Relaxed structures from a DFT study of Hf on Ti's site at the coherent twin boundary through the cations on (111) in TiN (Fm-3m)

They can include metastable forms and reference structures, such as a clean host or a free molecule. Learned potentials proposed many of the starting structures, and made any amorphous part.

A guest at one site (HfN126Ti125), relaxed in r2SCAN:
252
Lattice="8.9782 0 0 -4.4891 7.7754 0 0 0 34.3876" pbc="T T T"
Hf 1.496 0.864 1.148
Ti 5.985 3.456 1.146
Ti 4.528 0.864 1.153
Ti 7.443 0.864 1.153
Ti -0.02 3.49 1.153
Ti 3.013 3.49 1.153
Ti -1.477 6.013 1.153
Ti 1.496 6.048 1.157
Ti 4.47 6.013 1.153
N -0.029 1.745 2.397
N 3.022 1.745 2.397
N 5.985 1.733 2.382
N -1.501 4.317 2.382
N 1.496 4.32 2.374
N 4.494 4.317 2.382
N -2.993 6.878 2.397
N 0.001 6.911 2.374
N 2.992 6.911 2.374
Ti -1.497 2.592 3.59
Ti 1.496 2.612 3.624
Ti 4.49 2.592 3.59
Ti -2.993 5.182 3.59
Ti 0.005 5.186 3.592
Ti 2.988 5.186 3.592
Ti -1.479 7.765 3.624
Ti 1.496 7.77 3.592
Ti 4.472 7.765 3.624
N 1.496 0.864 4.835
N 4.494 0.867 4.836
N 7.477 0.867 4.836
N -0.005 3.459 4.836
N 2.998 3.459 4.836
N 5.985 3.456 4.844
N -1.496 6.041 4.836
N 1.496 6.048 4.835
N 4.489 6.041 4.836
Ti 0.003 1.726 6.054
Ti 2.99 1.726 6.054
Ti 5.985 1.722 6.055
Ti -1.491 4.323 6.055
Ti 1.496 4.319 6.053
Ti 4.484 4.323 6.055
Ti -2.993 6.915 6.054
Ti -0.001 6.912 6.053
Ti 2.993 6.912 6.053
N 2.994 -0.001 7.243
N 8.977 -0.001 7.243
N -1.497 2.592 7.242
N 1.496 2.593 7.243
N 4.49 2.592 7.242
N -2.993 5.183 7.242
N 0.002 5.185 7.245
N 2.991 5.185 7.245
N 1.496 7.773 7.245
Ti 1.496 0.864 8.535
Ti 4.489 0.864 8.537
Ti 7.482 0.864 8.537
Ti 0 3.456 8.537
Ti 2.993 3.456 8.537
Ti 5.985 3.456 8.535
Ti -1.497 6.047 8.537
Ti 1.496 6.048 8.536
Ti 4.489 6.047 8.537
N 0 0 9.829
N 2.993 0 9.829
N 5.985 0 9.829
N -1.497 2.592 9.829
N 1.496 2.592 9.829
N 4.489 2.592 9.829
N -2.993 5.183 9.829
N 0 5.184 9.829
N 2.993 5.184 9.829
Ti 0.001 1.727 11.016
Ti 2.992 1.727 11.016
Ti 5.985 1.727 11.015
Ti -1.496 4.32 11.015
Ti 1.496 4.32 11.015
Ti 4.489 4.32 11.015
Ti -2.993 6.912 11.016
Ti 0 6.911 11.015
Ti 2.992 6.911 11.015
N 1.496 0.864 12.235
N 4.489 0.864 12.235
N 7.482 0.864 12.235
N 0 3.456 12.235
N 2.993 3.456 12.235
N 5.985 3.456 12.234
N -1.496 6.047 12.235
N 1.496 6.048 12.235
N 4.489 6.047 12.235
Ti 0 0 13.472
Ti 2.993 0 13.472
Ti 5.985 0 13.472
Ti -1.496 2.592 13.472
Ti 1.496 2.592 13.472
Ti 4.489 2.592 13.472
Ti -2.993 5.183 13.472
Ti 0 5.184 13.472
Ti 2.993 5.184 13.472
N 0 1.728 14.684
N 2.993 1.728 14.684
N 5.985 1.728 14.684
N -1.496 4.32 14.684
N 1.496 4.32 14.684
N 4.489 4.32 14.684
N -2.993 6.911 14.684
N 0 6.911 14.684
N 2.993 6.911 14.684
Ti 1.496 0.864 15.899
Ti 4.489 0.864 15.899
Ti 7.482 0.864 15.899
Ti 0 3.456 15.899
Ti 2.993 3.456 15.899
Ti 5.985 3.456 15.899
Ti -1.496 6.047 15.899
Ti 1.496 6.048 15.899
Ti 4.489 6.047 15.899
N 0 0 17.123
N 2.993 0 17.123
N 5.985 0 17.123
N -1.496 2.592 17.123
N 1.496 2.592 17.123
N 4.489 2.592 17.123
N -2.993 5.184 17.123
N 0 5.184 17.123
N 2.993 5.184 17.123
Ti 0 1.728 18.346
Ti 2.993 1.728 18.346
Ti 5.985 1.728 18.346
Ti -1.496 4.32 18.346
Ti 1.496 4.32 18.346
Ti 4.489 4.32 18.346
Ti -2.993 6.911 18.346
Ti 0 6.911 18.346
Ti 2.993 6.911 18.346
N 1.496 0.864 19.561
N 4.489 0.864 19.561
N 7.482 0.864 19.561
N 0 3.456 19.561
N 2.993 3.456 19.561
N 5.985 3.456 19.561
N -1.496 6.048 19.561
N 1.496 6.048 19.561
N 4.489 6.048 19.561
Ti 0 0 20.774
Ti 2.993 0 20.774
Ti 5.985 0 20.774
Ti -1.496 2.592 20.774
Ti 1.496 2.592 20.774
Ti 4.489 2.592 20.774
Ti -2.993 5.184 20.774
Ti 0 5.184 20.774
Ti 2.993 5.184 20.774
N 0 1.728 22.01
N 2.993 1.728 22.01
N 5.985 1.728 22.011
N -1.496 4.32 22.011
N 1.496 4.32 22.01
N 4.489 4.32 22.011
N -2.993 6.911 22.01
N 0 6.912 22.01
N 2.993 6.912 22.01
Ti 1.496 0.864 23.229
Ti 4.489 0.864 23.229
Ti 7.482 0.864 23.229
Ti 0 3.456 23.229
Ti 2.993 3.456 23.229
Ti 5.985 3.456 23.23
Ti -1.496 6.048 23.229
Ti 1.496 6.048 23.228
Ti 4.489 6.048 23.229
N 0 0 24.417
N 2.993 0 24.417
N 5.985 0 24.417
N -1.496 2.592 24.417
N 1.496 2.592 24.417
N 4.489 2.592 24.417
N -2.993 5.184 24.417
N 0 5.184 24.417
N 2.993 5.184 24.417
Ti 0 1.728 25.709
Ti 2.993 1.728 25.709
Ti 5.985 1.729 25.709
Ti -1.497 4.319 25.709
Ti 1.496 4.32 25.71
Ti 4.49 4.319 25.709
Ti -2.993 6.911 25.709
Ti 0 6.911 25.71
Ti 2.992 6.911 25.71
N 0.001 0 27.002
N 2.992 0 27.002
N 5.985 0 27.002
N -1.496 2.592 27.003
N 1.496 2.591 27.002
N 4.489 2.592 27.003
N -2.993 5.184 27.003
N 0 5.183 27.002
N 2.993 5.183 27.002
Ti 1.496 0.864 28.195
Ti 4.489 0.863 28.189
Ti 7.482 0.863 28.189
Ti 0.001 3.456 28.189
Ti 2.992 3.456 28.189
Ti 5.985 3.456 28.19
Ti -1.496 6.048 28.189
Ti 1.496 6.048 28.188
Ti 4.488 6.048 28.189
N -0.002 1.729 29.408
N 2.995 1.729 29.408
N 5.985 1.73 29.407
N -1.498 4.319 29.407
N 1.496 4.32 29.409
N 4.491 4.319 29.407
N -2.993 6.909 29.408
N 0.001 6.911 29.409
N 2.992 6.911 29.409
Ti 0.002 0.001 30.646
Ti 2.991 0.001 30.646
Ti 5.985 0.005 30.647
Ti -1.493 2.59 30.646
Ti 1.496 2.589 30.646
Ti 4.486 2.59 30.646
Ti -2.993 5.187 30.646
Ti -0.004 5.181 30.647
Ti 2.997 5.181 30.647
N 1.496 0.864 31.86
N 4.495 0.861 31.858
N 7.476 0.861 31.858
N -0.001 3.462 31.858
N 2.993 3.462 31.858
N 5.985 3.456 31.858
N -1.491 6.044 31.858
N 1.496 6.048 31.851
N 4.484 6.044 31.858
Ti -0.019 1.739 33.046
Ti 3.012 1.739 33.046
Ti -2.993 6.89 33.046
Ti 5.985 1.732 33.083
Ti -1.5 4.318 33.083
Ti 1.496 4.322 33.082
Ti 4.493 4.318 33.083
Ti 0.002 6.91 33.082
Ti 2.99 6.91 33.082
N -1.497 2.592 34.309
N 1.496 2.626 34.285
N 4.49 2.592 34.309
N -2.993 5.183 34.309
N 0.004 5.186 34.303
N 2.989 5.186 34.303
N -1.467 7.758 34.285
N 1.496 7.771 34.303
N 4.46 7.758 34.285
